Relaxed crystal structures

LiSrLa3FeO8 (Amm2), relaxed in r2SCAN+U:
{"group": "Amm2", "cell": {"a": 5.322, "b": 5.321, "c": 12.961}, "sites": [["Li", "2a", 0, 0, 0], ["Sr", "2b", 0.5, 0, 0.1297], ["La", "2a", 0, 0, 0.3467], ["La", "2a", 0, 0, 0.6284], ["La", "2b", 0.5, 0, 0.8505], ["Fe", "2b", 0.5, 0, 0.4878], ["O", "2a", 0, 0, 0.1675], ["O", "2a", 0, 0, 0.8077], ["O", "2b", 0.5, 0, 0.3213], ["O", "2b", 0.5, 0, 0.6643], ["O", "8f", 0.2568, 0.2408, 0.4863]]}

LiLa2FeO6 (R-3), relaxed in r2SCAN+U:
{"group": "R-3", "cell": {"a": 5.459, "c": 13.112}, "sites": [["Fe", "3a", 0, 0, 0], ["Li", "3b", 0, 0, 0.5], ["La", "6c", 0, 0, 0.2502], ["O", "18f", 0.109, 0.3158, 0.0805]]}

LiSrLaFeO6 (F-43m), relaxed in r2SCAN+U:
{"group": "F-43m", "cell": {"a": 7.653}, "sites": [["Li", "4a", 0, 0, 0], ["Sr", "4c", 0.25, 0.25, 0.25], ["La", "4d", 0.75, 0.75, 0.75], ["Fe", "4b", 0.5, 0.5, 0.5], ["O", "24f", 0.261, 0, 0]]}

LiSr3LaFeO8 (Amm2), relaxed in r2SCAN+U:
{"group": "Amm2", "cell": {"a": 5.369, "b": 5.37, "c": 12.711}, "sites": [["Li", "2a", 0, 0, 0], ["Sr", "2b", 0.5, 0, 0.1211], ["La", "2a", 0, 0, 0.3447], ["Sr", "2a", 0, 0, 0.6192], ["Sr", "2b", 0.5, 0, 0.8426], ["Fe", "2b", 0.5, 0, 0.4824], ["O", "2a", 0, 0, 0.1651], ["O", "2a", 0, 0, 0.8084], ["O", "2b", 0.5, 0, 0.3262], ["O", "2b", 0.5, 0, 0.632], ["O", "8f", 0.2584, 0.2396, 0.479]]}

SrFe2O6 (P-31m), relaxed in r2SCAN+U:
{"group": "P-31m", "cell": {"a": 4.91, "c": 5.349}, "sites": [["Sr", "1a", 0, 0, 0], ["Fe", "2d", "1/3", "2/3", 0.5], ["O", "6k", 0.3861, 0, 0.3062]]}

Li3FeO4 (Cmmm), relaxed in r2SCAN+U:
{"group": "Cmmm", "cell": {"a": 5.827, "b": 7.83, "c": 2.835}, "sites": [["Fe", "2a", 0, 0, 0], ["Li", "2b", 0.5, 0, 0], ["Li", "4f", 0.25, 0.25, 0.5], ["O", "4h", 0.2201, 0, 0.5], ["O", "4i", 0, 0.2298, 0]]}

FeO2 (Pca21), relaxed in r2SCAN+U:
{"group": "Pca2_1", "cell": {"a": 4.655, "b": 4.984, "c": 4.764}, "sites": [["Fe", "4a", 0.0027, 0.2451, 0], ["O", "4a", 0.162, 0.3957, 0.3354], ["O", "4a", 0.1646, 0.895, 0.1691]]}

LiSrLaFeO6 (Cm), relaxed in r2SCAN+U:
{"group": "Cm", "cell": {"a": 9.324, "b": 5.345, "c": 5.526, "beta": 124.64}, "sites": [["Li", "2a", 0, 0, 0], ["Sr", "2a", 0.2533, 0, 0.7608], ["La", "2a", 0.7554, 0, 0.2597], ["Fe", "2a", 0.5072, 0, 0.5236], ["O", "2a", 0.2646, 0, 0.2354], ["O", "2a", 0.7395, 0, 0.789], ["O", "4b", 0.0207, 0.2657, 0.2799], ["O", "4b", 0.4787, 0.2462, 0.7137]]}
